Relaxed structures: Cmcm ZrSi2(010) on P63mc GaN(10-10)

6 cells of ZrSi2(010) on 5 of GaN(10-10), with [101] along [0001]; the film is strained by +2.1% and −0.2% in the plane and −0.5% along its normal. The learned potential PET-MAD placed the film on the substrate, for up to three pairs of terminations. DFT then relaxed up to 6 Å on each side of the interface, with the rest of the substrate held and the rest of the film rigid, and the same atoms of each slab alone.

The strained slab of Cmcm ZrSi2(010) alone (48 Si and 24 Zr atoms), relaxed in r2SCAN+rVV10:
72
Lattice="0 5.1828 0 -15.9118 0 0 0 0 25.6" pbc="T T F"
Si -13.702 0.573 6.64
Si -11.32 0.572 6.618
Si -8.393 0.573 6.639
Si -6.012 0.572 6.619
Si -3.088 0.574 6.638
Si -0.708 0.573 6.619
Si -13.698 3.361 6.619
Si -11.317 3.36 6.638
Si -8.39 3.362 6.618
Si -6.008 3.361 6.64
Si -3.085 3.362 6.618
Si -0.704 3.361 6.639
Zr -15.158 1.967 8.647
Zr -9.854 1.967 8.643
Zr -4.55 1.967 8.645
Zr -12.507 4.559 8.919
Zr -7.202 4.559 8.919
Zr -1.898 4.558 8.919
Si -12.506 1.967 9.463
Si -7.202 1.967 9.462
Si -1.898 1.967 9.463
Si -15.158 4.558 9.479
Si -9.854 4.558 9.478
Si -4.55 4.558 9.478
Si -11.179 0.672 11.059
Si -5.875 0.672 11.059
Si -0.571 0.672 11.059
Si -13.831 3.263 11.059
Si -8.527 3.263 11.059
Si -3.223 3.263 11.059
Zr -13.833 0.672 11.849
Zr -8.529 0.672 11.849
Zr -3.225 0.672 11.849
Zr -11.181 3.263 11.849
Zr -5.877 3.263 11.849
Zr -0.573 3.263 11.849
Si -15.159 1.966 13.977
Si -12.505 1.966 13.979
Si -9.855 1.966 13.977
Si -7.201 1.966 13.979
Si -4.551 1.966 13.977
Si -1.897 1.966 13.979
Si -15.157 4.558 13.979
Si -12.507 4.557 13.977
Si -9.853 4.558 13.979
Si -7.203 4.557 13.977
Si -4.549 4.558 13.979
Si -1.899 4.557 13.977
Zr -11.183 0.671 16.083
Zr -5.88 0.671 16.083
Zr -0.576 0.671 16.083
Zr -13.835 3.262 16.083
Zr -8.531 3.262 16.083
Zr -3.227 3.262 16.083
Si -13.833 0.669 16.976
Si -8.529 0.669 16.976
Si -3.225 0.669 16.976
Si -11.181 3.261 16.976
Si -5.877 3.261 16.976
Si -0.573 3.261 16.976
Si -15.165 1.966 18.657
Si -9.861 1.966 18.657
Si -4.557 1.966 18.657
Si -12.513 4.557 18.657
Si -7.209 4.557 18.657
Si -1.905 4.557 18.657
Zr -12.512 1.966 18.99
Zr -7.208 1.966 18.99
Zr -1.904 1.966 18.99
Zr -15.164 4.558 18.99
Zr -9.86 4.558 18.99
Zr -4.556 4.558 18.99

The interface (70 Ga, 70 N, 48 Si and 24 Zr atoms), relaxed in r2SCAN+rVV10:
212
Lattice="0 5.1828 0 -15.9118 0 0 0 0 46.08" pbc="T T F"
N -12.729 3.224 6.938
N -9.547 3.224 6.938
N -6.364 3.224 6.938
N -3.182 3.224 6.938
N 0 3.224 6.938
Ga -12.731 5.015 7.202
Ga -9.548 5.015 7.202
Ga -6.366 5.015 7.202
Ga -3.183 5.015 7.202
Ga -0.001 5.015 7.202
Ga -14.319 2.605 7.742
Ga -11.137 2.605 7.742
Ga -7.954 2.605 7.742
Ga -4.772 2.605 7.742
Ga -1.59 2.605 7.742
N -14.321 0.658 7.816
N -11.139 0.658 7.816
N -7.957 0.658 7.816
N -4.774 0.658 7.816
N -1.592 0.658 7.816
N -14.32 3.223 9.663
N -11.137 3.223 9.663
N -7.955 3.223 9.663
N -4.773 3.223 9.663
N -1.59 3.223 9.663
Ga -14.322 5.163 9.717
Ga -11.139 5.163 9.717
Ga -7.957 5.163 9.717
Ga -4.774 5.163 9.717
Ga -1.592 5.163 9.717
N -12.731 0.646 10.581
N -9.549 0.646 10.581
N -6.367 0.646 10.581
N -3.184 0.646 10.581
N -0.002 0.646 10.581
Ga -12.728 2.606 10.57
Ga -9.546 2.606 10.57
Ga -6.364 2.606 10.57
Ga -3.181 2.606 10.57
Ga 0.001 2.606 10.57
Ga -12.729 0 12.419
Ga -9.547 0 12.419
Ga -6.365 0 12.419
Ga -3.182 0 12.419
Ga 0 0 12.419
N -12.729 3.23 12.419
N -9.547 3.23 12.419
N -6.365 3.23 12.419
N -3.182 3.23 12.419
N 0 3.23 12.419
N -14.321 0.639 13.338
N -11.138 0.639 13.338
N -7.956 0.639 13.338
N -4.774 0.639 13.338
N -1.591 0.639 13.338
Ga -14.321 2.591 13.338
Ga -11.138 2.591 13.338
Ga -7.956 2.591 13.338
Ga -4.774 2.591 13.338
Ga -1.591 2.591 13.338
Ga -14.321 0 15.175
Ga -11.138 0 15.175
Ga -7.956 0 15.175
Ga -4.774 0 15.175
Ga -1.591 0 15.175
N -14.321 3.23 15.175
N -11.138 3.23 15.175
N -7.956 3.23 15.175
N -4.774 3.23 15.175
N -1.591 3.23 15.175
N -12.729 0.639 16.094
N -9.547 0.639 16.094
N -6.365 0.639 16.094
N -3.182 0.639 16.094
N 0 0.639 16.094
Ga -12.729 2.591 16.094
Ga -9.547 2.591 16.094
Ga -6.365 2.591 16.094
Ga -3.182 2.591 16.094
Ga 0 2.591 16.094
Ga -12.729 0 17.931
Ga -9.547 0 17.931
Ga -6.365 0 17.931
Ga -3.182 0 17.931
Ga 0 0 17.931
N -12.729 3.23 17.931
N -9.547 3.23 17.931
N -6.365 3.23 17.931
N -3.182 3.23 17.931
N 0 3.23 17.931
N -14.321 0.639 18.85
N -11.138 0.639 18.85
N -7.956 0.639 18.85
N -4.774 0.639 18.85
N -1.591 0.639 18.85
Ga -14.321 2.591 18.85
Ga -11.138 2.591 18.85
Ga -7.956 2.591 18.85
Ga -4.774 2.591 18.85
Ga -1.591 2.591 18.85
Ga -7.95 0.007 20.703
Ga -4.779 0.006 20.702
N -14.32 3.229 20.686
N -11.135 3.232 20.676
N -7.952 3.236 20.684
N -4.777 3.236 20.684
N -1.594 3.232 20.675
Ga -14.32 5.18 20.682
Ga -11.141 5.18 20.672
Ga -1.588 5.18 20.672
N -12.724 0.639 21.576
N -9.556 0.645 21.594
N -3.173 0.644 21.593
N -0.005 0.639 21.575
Ga -12.726 2.584 21.592
Ga -9.548 2.594 21.588
Ga -6.364 2.6 21.602
Ga -3.181 2.593 21.588
Ga -0.003 2.584 21.592
N -6.364 0.648 21.662
Ga -12.709 0 23.415
Ga -9.634 0.009 23.427
Ga -3.094 0.008 23.427
Ga -0.02 0.001 23.415
N -12.702 3.243 23.416
N -0.025 3.243 23.415
N -9.56 3.252 23.419
N -6.364 3.263 23.426
N -3.168 3.25 23.419
Ga -6.363 0.027 23.525
N -14.32 0.681 24.212
Ga -11.127 2.558 24.34
Ga -1.6 2.557 24.34
N -11.196 0.64 24.395
N -1.534 0.64 24.392
N -8.042 0.686 24.367
N -4.686 0.684 24.367
Ga -14.321 2.695 24.377
Ga -7.961 2.682 24.395
Ga -4.766 2.68 24.395
Si -14.316 0.556 25.985
Si -8.718 0.535 26.077
Si -4.004 0.545 26.077
Si -6.361 3.185 26.539
Zr -11.497 0.591 26.774
Zr -1.228 0.604 26.778
Si -11.659 3.19 26.79
Si -1.06 3.202 26.772
Zr -14.315 3.185 27.147
Zr -8.95 3.157 27.086
Zr -3.772 3.162 27.084
Zr -6.362 0.575 27.259
Si -10.355 1.859 29.138
Si -2.371 1.859 29.139
Si -10.345 4.525 29.143
Si -2.375 4.527 29.139
Si -15.67 1.871 29.158
Si -12.967 1.869 29.167
Si -7.7 1.893 29.226
Si -5.021 1.892 29.219
Si -15.667 4.519 29.175
Si -12.964 4.518 29.167
Si -7.701 4.467 29.224
Si -5.02 4.468 29.23
Zr -14.317 0.593 31.334
Zr -9.013 0.593 31.334
Zr -3.709 0.593 31.334
Zr -11.665 3.185 31.334
Zr -6.361 3.185 31.334
Zr -1.057 3.185 31.334
Si -11.663 0.592 32.122
Si -6.359 0.592 32.122
Si -1.055 0.592 32.122
Si -14.315 3.183 32.122
Si -9.011 3.183 32.122
Si -3.707 3.183 32.122
Si -12.988 1.891 33.656
Si -7.684 1.891 33.656
Si -2.38 1.891 33.656
Si -15.64 4.482 33.656
Si -10.336 4.482 33.656
Si -5.032 4.482 33.656
Zr -15.641 1.891 34.445
Zr -10.337 1.891 34.445
Zr -5.034 1.891 34.445
Zr -12.989 4.482 34.445
Zr -7.686 4.482 34.445
Zr -2.382 4.482 34.445
Si -14.312 0.596 36.591
Si -11.664 0.598 36.592
Si -9.008 0.596 36.591
Si -6.36 0.598 36.592
Si -3.704 0.596 36.591
Si -1.056 0.598 36.592
Si -14.316 3.19 36.592
Si -11.66 3.187 36.591
Si -9.012 3.19 36.592
Si -6.356 3.187 36.591
Si -3.708 3.19 36.592
Si -1.052 3.187 36.591
Zr -12.992 1.89 38.702
Zr -7.688 1.89 38.702
Zr -2.384 1.89 38.702
Zr -15.644 4.482 38.702
Zr -10.34 4.482 38.702
Zr -5.036 4.482 38.702
Si -15.645 1.89 39.255
Si -10.341 1.89 39.255
Si -5.037 1.89 39.255
Si -12.993 4.482 39.255
Si -7.689 4.482 39.255
Si -2.385 4.482 39.255

The strained slab of Cmcm ZrSi2(010) alone (48 Si and 24 Zr atoms), relaxed in r2SCAN+rVV10:
72
Lattice="0 5.1828 0 -15.9118 0 0 0 0 25.92" pbc="T T F"
Si -14.31 0.63 6.621
Si -9.006 0.63 6.621
Si -3.702 0.63 6.621
Si -11.658 3.222 6.621
Si -6.354 3.222 6.621
Si -1.05 3.222 6.621
Zr -11.658 0.63 7.15
Zr -6.354 0.63 7.15
Zr -1.05 0.63 7.15
Zr -14.31 3.222 7.15
Zr -9.006 3.222 7.15
Zr -3.702 3.222 7.15
Si -15.636 1.927 9.268
Si -12.985 1.927 9.271
Si -10.332 1.927 9.268
Si -7.681 1.927 9.271
Si -5.029 1.927 9.268
Si -2.377 1.927 9.271
Si -15.637 4.518 9.271
Si -12.984 4.518 9.268
Si -10.333 4.518 9.271
Si -7.681 4.518 9.268
Si -5.029 4.518 9.271
Si -2.376 4.518 9.268
Zr -14.31 0.631 11.406
Zr -9.006 0.631 11.406
Zr -3.702 0.631 11.406
Zr -11.658 3.222 11.406
Zr -6.354 3.222 11.406
Zr -1.05 3.222 11.406
Si -11.656 0.629 12.194
Si -6.352 0.629 12.194
Si -1.048 0.629 12.194
Si -14.308 3.221 12.194
Si -9.004 3.221 12.194
Si -3.7 3.221 12.194
Si -12.981 1.928 13.727
Si -7.677 1.928 13.727
Si -2.373 1.928 13.727
Si -15.633 4.519 13.727
Si -10.329 4.519 13.727
Si -5.025 4.519 13.727
Zr -15.634 1.928 14.517
Zr -10.33 1.928 14.517
Zr -5.026 1.928 14.517
Zr -12.982 4.519 14.517
Zr -7.678 4.519 14.517
Zr -2.374 4.519 14.517
Si -14.305 0.633 16.662
Si -11.657 0.635 16.664
Si -9.001 0.633 16.662
Si -6.353 0.635 16.664
Si -3.697 0.633 16.662
Si -1.049 0.635 16.664
Si -14.309 3.227 16.664
Si -11.653 3.225 16.662
Si -9.005 3.227 16.664
Si -6.349 3.225 16.662
Si -3.701 3.227 16.664
Si -1.045 3.225 16.662
Zr -12.985 1.928 18.774
Zr -7.681 1.928 18.774
Zr -2.377 1.928 18.774
Zr -15.637 4.519 18.774
Zr -10.333 4.519 18.774
Zr -5.029 4.519 18.774
Si -15.638 1.927 19.326
Si -10.334 1.927 19.326
Si -5.03 1.927 19.326
Si -12.986 4.519 19.326
Si -7.682 4.519 19.326
Si -2.378 4.519 19.326

The interface (70 Ga, 70 N, 48 Si and 24 Zr atoms), relaxed in r2SCAN+rVV10:
212
Lattice="0 5.1828 0 -15.9118 0 0 0 0 46.08" pbc="T T F"
N -12.729 3.224 7.058
N -9.547 3.224 7.058
N -6.364 3.224 7.058
N -3.182 3.224 7.058
N 0 3.224 7.058
Ga -12.731 5.015 7.322
Ga -9.548 5.015 7.322
Ga -6.366 5.015 7.322
Ga -3.183 5.015 7.322
Ga -0.001 5.015 7.322
N -14.321 0.658 7.936
N -11.139 0.658 7.936
N -7.957 0.658 7.936
N -4.774 0.658 7.936
N -1.592 0.658 7.936
Ga -14.319 2.605 7.862
Ga -11.137 2.605 7.862
Ga -7.954 2.605 7.862
Ga -4.772 2.605 7.862
Ga -1.59 2.605 7.862
N -14.32 3.223 9.783
N -11.137 3.223 9.783
N -7.955 3.223 9.783
N -4.773 3.223 9.783
N -1.59 3.223 9.783
Ga -14.322 5.163 9.837
Ga -11.139 5.163 9.837
Ga -7.957 5.163 9.837
Ga -4.774 5.163 9.837
Ga -1.592 5.163 9.837
N -12.731 0.646 10.7
N -9.549 0.646 10.7
N -6.367 0.646 10.7
N -3.184 0.646 10.7
N -0.002 0.646 10.7
Ga -12.728 2.606 10.69
Ga -9.546 2.606 10.69
Ga -6.364 2.606 10.69
Ga -3.181 2.606 10.69
Ga 0.001 2.606 10.69
Ga -12.729 0 12.539
Ga -9.547 0 12.539
Ga -6.365 0 12.539
Ga -3.182 0 12.539
Ga 0 0 12.539
N -12.729 3.23 12.539
N -9.547 3.23 12.539
N -6.365 3.23 12.539
N -3.182 3.23 12.539
N 0 3.23 12.539
N -14.321 0.639 13.458
N -11.138 0.639 13.458
N -7.956 0.639 13.458
N -4.774 0.639 13.458
N -1.591 0.639 13.458
Ga -14.321 2.591 13.458
Ga -11.138 2.591 13.458
Ga -7.956 2.591 13.458
Ga -4.774 2.591 13.458
Ga -1.591 2.591 13.458
Ga -14.321 0 15.295
Ga -11.138 0 15.295
Ga -7.956 0 15.295
Ga -4.774 0 15.295
Ga -1.591 0 15.295
N -14.321 3.23 15.295
N -11.138 3.23 15.295
N -7.956 3.23 15.295
N -4.774 3.23 15.295
N -1.591 3.23 15.295
N -12.729 0.639 16.214
N -9.547 0.639 16.214
N -6.365 0.639 16.214
N -3.182 0.639 16.214
N 0 0.639 16.214
Ga -12.729 2.591 16.214
Ga -9.547 2.591 16.214
Ga -6.365 2.591 16.214
Ga -3.182 2.591 16.214
Ga 0 2.591 16.214
Ga -12.729 0 18.051
Ga -9.547 0 18.051
Ga -6.365 0 18.051
Ga -3.182 0 18.051
Ga 0 0 18.051
N -12.729 3.23 18.051
N -9.547 3.23 18.051
N -6.365 3.23 18.051
N -3.182 3.23 18.051
N 0 3.23 18.051
N -14.321 0.639 18.97
N -11.138 0.639 18.97
N -7.956 0.639 18.97
N -4.774 0.639 18.97
N -1.591 0.639 18.97
Ga -14.321 2.591 18.97
Ga -11.138 2.591 18.97
Ga -7.956 2.591 18.97
Ga -4.774 2.591 18.97
Ga -1.591 2.591 18.97
Ga -11.142 0.011 20.818
Ga -4.773 0.012 20.824
N -14.329 3.234 20.785
N -11.142 3.242 20.793
N -7.953 3.229 20.798
N -4.775 3.241 20.802
N -1.582 3.234 20.783
Ga -14.324 5.181 20.81
Ga -7.954 5.181 20.816
Ga -1.588 5.181 20.809
N -9.548 0.637 21.735
N -6.368 0.639 21.749
N 0 0.613 21.734
N -12.74 0.665 21.745
N -3.169 0.663 21.745
Ga -12.741 2.612 21.68
Ga -9.549 2.586 21.697
Ga -6.367 2.59 21.72
Ga -3.168 2.611 21.683
Ga 0 2.559 21.69
N -15.907 3.168 23.495
N -9.549 3.224 23.513
N -12.773 3.312 23.499
N -3.121 3.304 23.499
Ga -12.751 0.101 23.613
Ga -3.154 0.093 23.614
N -6.375 3.225 23.554
Ga 0.001 5.102 23.576
Ga -9.547 5.169 23.587
Ga -6.367 5.179 23.609
Ga -11.19 2.726 24.382
Ga -4.706 2.721 24.383
N -11.128 0.742 24.521
N -4.778 0.74 24.512
Ga -7.982 2.467 24.528
Ga -14.319 2.598 24.476
Ga -1.575 2.577 24.495
N -7.972 0.479 24.587
N -14.38 0.574 24.601
N -1.52 0.555 24.622
Zr -15.827 1.329 26.463
Zr -10.551 1.349 26.609
Zr -5.191 1.361 26.646
Zr -13.27 4.156 26.598
Zr -2.567 4.167 26.6
Zr -7.919 4.343 26.617
Si -15.871 3.958 27.225
Si -10.577 3.969 27.192
Si -5.251 3.985 27.218
Si -13.183 1.557 27.309
Si -2.594 1.572 27.308
Si -7.863 1.705 27.316
Si -11.863 0.174 28.813
Si -6.57 0.229 28.844
Si -1.25 0.214 28.775
Si -14.53 2.806 28.828
Si -3.951 2.811 28.848
Si -9.223 2.856 28.87
Zr -14.536 0.21 29.633
Zr -3.913 0.217 29.65
Zr -1.271 2.815 29.648
Zr -9.222 0.239 29.66
Zr -11.874 2.788 29.651
Zr -6.58 2.828 29.687
Si -15.856 1.517 31.78
Si -13.202 1.518 31.781
Si -10.552 1.517 31.78
Si -7.898 1.518 31.781
Si -5.248 1.517 31.78
Si -2.594 1.518 31.781
Si -15.854 4.109 31.781
Si -13.204 4.108 31.78
Si -10.55 4.109 31.781
Si -7.9 4.108 31.78
Si -5.246 4.109 31.781
Si -2.596 4.108 31.78
Zr -11.879 0.221 33.91
Zr -6.575 0.221 33.91
Zr -1.271 0.221 33.91
Zr -14.531 2.812 33.91
Zr -9.227 2.812 33.91
Zr -3.923 2.812 33.91
Si -14.529 0.22 34.699
Si -9.225 0.22 34.699
Si -3.921 0.22 34.699
Si -11.877 2.811 34.699
Si -6.573 2.811 34.699
Si -1.27 2.811 34.699
Si -15.857 1.519 36.248
Si -10.553 1.519 36.248
Si -5.249 1.519 36.248
Si -13.205 4.111 36.248
Si -7.901 4.111 36.248
Si -2.597 4.111 36.248
Zr -13.207 1.517 36.984
Zr -7.903 1.517 36.984
Zr -2.599 1.517 36.984
Zr -15.859 4.108 36.984
Zr -10.555 4.108 36.984
Zr -5.251 4.108 36.984
Si -14.526 0.217 39.145
Si -11.882 0.225 39.146
Si -9.222 0.217 39.145
Si -6.578 0.225 39.146
Si -3.918 0.217 39.145
Si -1.274 0.225 39.146
Si -14.534 2.817 39.146
Si -11.874 2.808 39.145
Si -9.23 2.817 39.146
Si -6.57 2.808 39.145
Si -3.926 2.817 39.146
Si -1.266 2.808 39.145

The strained slab of Cmcm ZrSi2(010) alone (48 Si and 24 Zr atoms), relaxed in r2SCAN+rVV10:
72
Lattice="0 5.1828 0 -15.9118 0 0 0 0 25.6" pbc="T T F"
Si -10.562 4.12 5.939
Si -5.259 4.122 5.946
Si -15.866 4.12 5.951
Zr -13.213 4.123 6.522
Zr -7.911 4.122 6.522
Zr -2.607 4.122 6.523
Zr -15.867 1.529 6.553
Zr -10.563 1.529 6.551
Zr -5.26 1.53 6.552
Si -13.215 1.531 7.236
Si -7.912 1.531 7.236
Si -2.608 1.531 7.236
Si -11.795 0.136 8.564
Si -6.491 0.135 8.563
Si -1.187 0.135 8.564
Si -14.637 2.929 8.561
Si -9.333 2.928 8.561
Si -4.029 2.928 8.562
Zr -14.491 0.286 9.514
Zr -9.187 0.286 9.514
Zr -3.883 0.286 9.514
Zr -11.94 2.777 9.514
Zr -6.636 2.776 9.514
Zr -1.332 2.776 9.514
Si -15.869 1.531 11.628
Si -13.214 1.532 11.629
Si -10.565 1.531 11.628
Si -7.91 1.532 11.629
Si -5.261 1.531 11.628
Si -2.606 1.532 11.629
Si -15.866 4.123 11.629
Si -13.217 4.122 11.628
Si -10.562 4.123 11.629
Si -7.913 4.122 11.628
Si -5.258 4.123 11.629
Si -2.609 4.122 11.628
Zr -11.892 0.235 13.759
Zr -6.588 0.235 13.759
Zr -1.284 0.235 13.759
Zr -14.544 2.826 13.759
Zr -9.24 2.826 13.759
Zr -3.936 2.826 13.759
Si -14.542 0.234 14.547
Si -9.238 0.234 14.547
Si -3.934 0.234 14.547
Si -11.89 2.825 14.547
Si -6.586 2.825 14.547
Si -1.282 2.825 14.547
Si -15.87 1.533 16.096
Si -10.566 1.533 16.096
Si -5.262 1.533 16.096
Si -13.218 4.125 16.096
Si -7.914 4.125 16.096
Si -2.61 4.125 16.096
Zr -13.219 1.531 16.832
Zr -7.915 1.531 16.832
Zr -2.611 1.531 16.832
Zr -15.871 4.122 16.832
Zr -10.567 4.122 16.832
Zr -5.263 4.122 16.832
Si -14.539 0.231 18.993
Si -11.894 0.239 18.994
Si -9.235 0.231 18.993
Si -6.59 0.239 18.994
Si -3.931 0.231 18.993
Si -1.286 0.239 18.994
Si -14.546 2.83 18.994
Si -11.887 2.822 18.993
Si -9.242 2.83 18.994
Si -6.583 2.822 18.993
Si -3.938 2.83 18.994
Si -1.279 2.822 18.993
